Relaxed structures from a DFT study of NH2N adsorbed on Ru(0001)

They can include metastable forms and reference structures, such as a clean host or a free molecule. Learned potentials proposed many of the starting structures, and made any amorphous part.

A slab (H2N2Ru64), relaxed in rev-vdW-DF2 with the first 32 atoms held:
68
Lattice="10.8425 0 0 -5.4212 9.3898 0 0 0 22.5" pbc="T T F"
Ru 0 1.565 6
Ru 2.711 1.565 6
Ru 5.421 1.565 6
Ru 8.132 1.565 6
Ru -1.355 3.912 6
Ru 1.355 3.912 6
Ru 4.066 3.912 6
Ru 6.777 3.912 6
Ru -2.711 6.26 6
Ru 0 6.26 6
Ru 2.711 6.26 6
Ru 5.421 6.26 6
Ru -4.066 8.607 6
Ru -1.355 8.607 6
Ru 1.355 8.607 6
Ru 4.066 8.607 6
Ru 1.355 0.783 8.138
Ru 4.066 0.783 8.138
Ru 6.777 0.783 8.138
Ru 9.487 0.783 8.138
Ru 0 3.13 8.138
Ru 2.711 3.13 8.138
Ru 5.421 3.13 8.138
Ru 8.132 3.13 8.138
Ru -1.355 5.477 8.138
Ru 1.355 5.477 8.138
Ru 4.066 5.477 8.138
Ru 6.777 5.477 8.138
Ru -2.711 7.825 8.138
Ru 0 7.825 8.138
Ru 2.711 7.825 8.138
Ru 5.421 7.825 8.138
Ru 0.008 1.563 10.241
Ru 2.71 1.559 10.28
Ru 5.43 1.563 10.268
Ru 8.149 1.556 10.279
Ru -1.339 3.907 10.275
Ru 1.353 3.908 10.275
Ru 4.082 3.913 10.266
Ru 6.77 3.914 10.265
Ru 5.428 6.246 10.265
Ru -2.705 6.253 10.267
Ru 0.005 6.257 10.267
Ru 2.718 6.256 10.268
Ru -4.062 8.611 10.278
Ru -1.348 8.604 10.267
Ru 1.361 8.605 10.267
Ru 4.073 8.615 10.278
Ru 4.049 0.781 12.331
Ru 6.799 0.781 12.334
Ru 5.424 3.115 12.332
Ru 2.758 3.156 12.327
Ru 8.093 3.153 12.325
Ru -1.345 5.457 12.334
Ru 1.348 5.461 12.332
Ru 4.063 5.481 12.33
Ru 6.79 5.484 12.331
Ru -2.719 7.838 12.332
Ru 0.003 7.823 12.329
Ru 2.722 7.837 12.333
Ru 5.422 7.769 12.328
Ru 1.422 0.749 12.408
Ru 9.424 0.745 12.416
Ru 0.004 3.199 12.411
N 0.014 1.57 13.59
N 0.017 1.552 14.972
H -0.036 0.593 15.332
H -0.72 2.151 15.356

A slab (H2N2Ru64), relaxed in rev-vdW-DF2 with the first 32 atoms held:
68
Lattice="10.8425 0 0 -5.4212 9.3898 0 0 0 22.5" pbc="T T F"
Ru 0 1.565 6
Ru 2.711 1.565 6
Ru 5.421 1.565 6
Ru 8.132 1.565 6
Ru -1.355 3.912 6
Ru 1.355 3.912 6
Ru 4.066 3.912 6
Ru 6.777 3.912 6
Ru -2.711 6.26 6
Ru 0 6.26 6
Ru 2.711 6.26 6
Ru 5.421 6.26 6
Ru -4.066 8.607 6
Ru -1.355 8.607 6
Ru 1.355 8.607 6
Ru 4.066 8.607 6
Ru 1.355 0.783 8.138
Ru 4.066 0.783 8.138
Ru 6.777 0.783 8.138
Ru 9.487 0.783 8.138
Ru 0 3.13 8.138
Ru 2.711 3.13 8.138
Ru 5.421 3.13 8.138
Ru 8.132 3.13 8.138
Ru -1.355 5.477 8.138
Ru 1.355 5.477 8.138
Ru 4.066 5.477 8.138
Ru 6.777 5.477 8.138
Ru -2.711 7.825 8.138
Ru 0 7.825 8.138
Ru 2.711 7.825 8.138
Ru 5.421 7.825 8.138
Ru 8.13 1.566 10.237
Ru 0.004 1.56 10.285
Ru 2.716 1.558 10.274
Ru 5.432 1.554 10.273
Ru -1.361 3.909 10.274
Ru 1.368 3.909 10.266
Ru 4.061 3.915 10.266
Ru 6.791 3.909 10.273
Ru -2.705 6.259 10.266
Ru 0.009 6.255 10.265
Ru 2.72 6.251 10.266
Ru 5.43 6.259 10.274
Ru -4.061 8.604 10.264
Ru -1.351 8.603 10.266
Ru 1.355 8.614 10.274
Ru 4.073 8.607 10.284
Ru 1.373 0.784 12.332
Ru 4.086 0.778 12.334
Ru 2.705 3.116 12.331
Ru 0.053 3.164 12.325
Ru 5.381 3.153 12.321
Ru -1.357 5.466 12.334
Ru 1.354 5.478 12.328
Ru 4.075 5.489 12.331
Ru 6.79 5.463 12.335
Ru -2.71 7.825 12.33
Ru 0.009 7.832 12.334
Ru 2.708 7.762 12.325
Ru 5.429 7.809 12.332
Ru 6.695 0.724 12.407
Ru 9.551 0.746 12.409
Ru 8.142 3.231 12.408
N 8.07 1.601 13.559
N 8.971 1.08 14.503
H 8.583 0.309 15.056
H 9.447 1.802 15.055

A slab (H2N2Ru64), relaxed in rev-vdW-DF2 with the first 32 atoms held:
68
Lattice="10.8425 0 0 -5.4212 9.3898 0 0 0 22.5" pbc="T T F"
Ru 0 1.565 6
Ru 2.711 1.565 6
Ru 5.421 1.565 6
Ru 8.132 1.565 6
Ru -1.355 3.912 6
Ru 1.355 3.912 6
Ru 4.066 3.912 6
Ru 6.777 3.912 6
Ru -2.711 6.26 6
Ru 0 6.26 6
Ru 2.711 6.26 6
Ru 5.421 6.26 6
Ru -4.066 8.607 6
Ru -1.355 8.607 6
Ru 1.355 8.607 6
Ru 4.066 8.607 6
Ru 1.355 0.783 8.138
Ru 4.066 0.783 8.138
Ru 6.777 0.783 8.138
Ru 9.487 0.783 8.138
Ru 0 3.13 8.138
Ru 2.711 3.13 8.138
Ru 5.421 3.13 8.138
Ru 8.132 3.13 8.138
Ru -1.355 5.477 8.138
Ru 1.355 5.477 8.138
Ru 4.066 5.477 8.138
Ru 6.777 5.477 8.138
Ru -2.711 7.825 8.138
Ru 0 7.825 8.138
Ru 2.711 7.825 8.138
Ru 5.421 7.825 8.138
Ru 0.012 1.562 10.271
Ru 2.713 1.568 10.268
Ru 5.429 1.569 10.267
Ru 8.132 1.561 10.27
Ru -1.348 3.906 10.269
Ru 1.348 3.908 10.252
Ru 4.074 3.912 10.265
Ru 6.797 3.91 10.252
Ru 5.429 6.249 10.268
Ru -2.711 6.259 10.275
Ru 0.011 6.258 10.275
Ru 2.715 6.251 10.271
Ru -4.052 8.607 10.264
Ru -1.351 8.596 10.273
Ru 1.355 8.606 10.265
Ru 4.074 8.598 10.266
Ru 1.306 0.753 12.334
Ru 6.826 0.757 12.33
Ru 9.488 0.771 12.327
Ru 0.008 3.119 12.328
Ru 8.13 3.117 12.328
Ru 1.366 5.448 12.325
Ru 6.766 5.449 12.325
Ru -1.353 5.474 12.331
Ru 4.07 5.529 12.336
Ru -2.716 7.808 12.329
Ru 0.011 7.808 12.328
Ru 2.706 7.826 12.329
Ru 5.431 7.827 12.328
Ru 4.069 0.707 12.421
Ru 2.683 3.162 12.406
Ru 5.458 3.157 12.411
N 4.067 2.465 13.683
N 4.069 1.332 14.502
H 3.207 1.216 15.046
H 4.93 1.218 15.048
